Relaxed structures from a DFT study of Ge on Pt's site in Pt (Fm-3m)

They can include metastable forms and reference structures, such as a clean host or a free molecule. Learned potentials proposed many of the starting structures, and made any amorphous part.

A periodic cell (GePt107, net moment 20.7 μB), relaxed in r2SCAN:
108
Lattice="0 0 11.821 11.821 0 0 0 11.821 0" pbc="T T T"
Pt 0.016 0 0
Pt 3.925 0 0
Ge 7.881 0 0
Pt 5.931 1.95 0
Pt 9.83 1.95 0
Pt 1.97 1.977 0
Pt 0.007 3.947 0
Pt 3.933 3.947 0
Pt 7.881 3.956 0
Pt 1.97 5.91 0
Pt 5.903 5.91 0
Pt 9.858 5.91 0
Pt 0.007 7.874 0
Pt 3.933 7.874 0
Pt 7.881 7.865 0
Pt 1.97 9.844 0
Pt 5.931 9.871 0
Pt 9.83 9.871 0
Pt 5.931 0 1.95
Pt 9.83 0 1.95
Pt 7.881 1.95 1.95
Pt 7.881 9.871 1.95
Pt 1.97 0 1.977
Pt 3.948 1.964 1.964
Pt 11.813 1.964 1.964
Pt 1.97 3.938 1.974
Pt 5.917 3.932 1.964
Pt 9.844 3.932 1.964
Pt 3.942 5.91 1.974
Pt 7.881 5.91 1.977
Pt 11.819 5.91 1.974
Pt 1.97 7.883 1.974
Pt 5.917 7.889 1.964
Pt 9.844 7.889 1.964
Pt 3.948 9.857 1.964
Pt 11.813 9.857 1.964
Pt 0.007 0 3.947
Pt 3.933 0 3.947
Pt 1.97 1.974 3.938
Pt 5.917 1.964 3.932
Pt 9.844 1.964 3.932
Pt 3.946 3.935 3.935
Pt 7.881 3.947 3.947
Pt 11.816 3.935 3.935
Pt 1.97 5.91 3.941
Pt 5.907 5.91 3.938
Pt 9.855 5.91 3.938
Pt 3.946 7.886 3.935
Pt 7.881 7.874 3.947
Pt 11.816 7.886 3.935
Pt 1.97 9.847 3.938
Pt 5.917 9.857 3.932
Pt 9.844 9.857 3.932
Pt 7.881 0 3.956
Pt 1.97 0 5.91
Pt 5.903 0 5.91
Pt 9.858 0 5.91
Pt 3.942 1.974 5.91
Pt 7.881 1.977 5.91
Pt 11.819 1.974 5.91
Pt 1.97 3.941 5.91
Pt 5.907 3.938 5.91
Pt 9.855 3.938 5.91
Pt 0 5.91 5.91
Pt 3.94 5.91 5.91
Pt 7.881 5.91 5.91
Pt 1.97 7.88 5.91
Pt 5.907 7.883 5.91
Pt 9.855 7.883 5.91
Pt 3.942 9.847 5.91
Pt 7.881 9.844 5.91
Pt 11.819 9.847 5.91
Pt 0.007 0 7.874
Pt 3.933 0 7.874
Pt 7.881 0 7.865
Pt 1.97 1.974 7.883
Pt 5.917 1.964 7.889
Pt 9.844 1.964 7.889
Pt 3.946 3.935 7.886
Pt 7.881 3.947 7.874
Pt 11.816 3.935 7.886
Pt 1.97 5.91 7.88
Pt 5.907 5.91 7.883
Pt 9.855 5.91 7.883
Pt 3.946 7.886 7.886
Pt 7.881 7.874 7.874
Pt 11.816 7.886 7.886
Pt 1.97 9.847 7.883
Pt 5.917 9.857 7.889
Pt 9.844 9.857 7.889
Pt 1.97 0 9.844
Pt 1.97 3.938 9.847
Pt 3.942 5.91 9.847
Pt 7.881 5.91 9.844
Pt 11.819 5.91 9.847
Pt 1.97 7.883 9.847
Pt 5.931 0 9.871
Pt 9.83 0 9.871
Pt 7.881 1.95 9.871
Pt 3.948 1.964 9.857
Pt 11.813 1.964 9.857
Pt 5.917 3.932 9.857
Pt 9.844 3.932 9.857
Pt 5.917 7.889 9.857
Pt 9.844 7.889 9.857
Pt 3.948 9.857 9.857
Pt 7.881 9.871 9.871
Pt 11.813 9.857 9.857
